Relaxed structures from a DFT study of a free-standing (110) film of 10 cation layers cut from monoclinic (P21/c) Hf0.5Zr0.5O2; Hf and Zr in alternate planes, bare

They can include metastable forms, forms that only their symmetry keeps from distorting, and reference structures, such as a clean host or a free molecule. Many lattices were held, and may come from another functional. Learned potentials proposed many of the starting structures, and made any amorphous part.

A film (10 Hf, 40 O and 10 Zr atoms), relaxed in r2SCAN+rVV10:
60
Lattice="5.2694 0 0 -0.8172 7.2492 0 0 0 30.6" pbc="T T F"
O 3.284 2.093 7.006
O 0.514 1.998 7.059
O 2.17 6.372 7.149
Zr 4.613 3.699 7.363
O -0.513 5.793 7.365
Hf 4.507 0.365 7.521
O 1.022 4.019 8.475
Zr 1.964 2.193 8.625
Hf 1.133 6.042 8.782
O 3.649 3.551 9.032
O 0.689 0.468 9.099
O 3.342 0.549 9.214
O 2.339 5.594 10.531
O -0.302 5.506 10.614
O 1.963 2.65 10.711
Zr 4.594 0.034 10.869
Hf 3.674 3.875 11.061
O 4.596 2.064 11.301
O 1.09 0.329 12.021
Zr 1.107 5.742 12.313
Hf 1.06 2.319 12.501
O -0.173 4.073 12.745
O 2.909 6.904 12.659
O 2.459 4.021 12.795
O 2.341 1.842 14.162
O 4.972 1.776 14.217
O 1.091 6.213 14.333
Zr 3.749 3.561 14.461
Hf 3.674 0.133 14.65
O 3.724 5.555 14.975
O 0.277 3.845 15.613
Zr 1.109 2.004 15.945
Hf 0.22 5.826 16.13
O 2.912 3.157 16.281
O 2.45 0.269 16.419
O 5.088 0.343 16.354
O 1.518 5.337 17.782
O 4.148 5.289 17.829
O 1.089 2.473 17.956
Zr 2.912 7.07 18.09
Hf 2.862 3.638 18.281
O 3.724 1.82 18.579
O 0.232 0.09 19.271
Zr 0.296 5.506 19.523
Hf 0.198 2.099 19.732
O 2.044 6.725 19.9
O 4.277 3.86 19.967
O 1.636 3.76 20.053
O 1.451 1.557 21.376
O 4.113 1.643 21.49
O 0.342 5.844 21.558
Zr 2.845 3.332 21.802
Hf 2.005 7.186 21.968
O 2.957 5.37 22.107
Zr 0.294 1.758 23.107
O 4.544 3.629 23.243
Hf 4.622 5.693 23.205
O 4.266 0.117 23.53
O 1.867 2.949 23.464
O 1.515 0.001 23.594
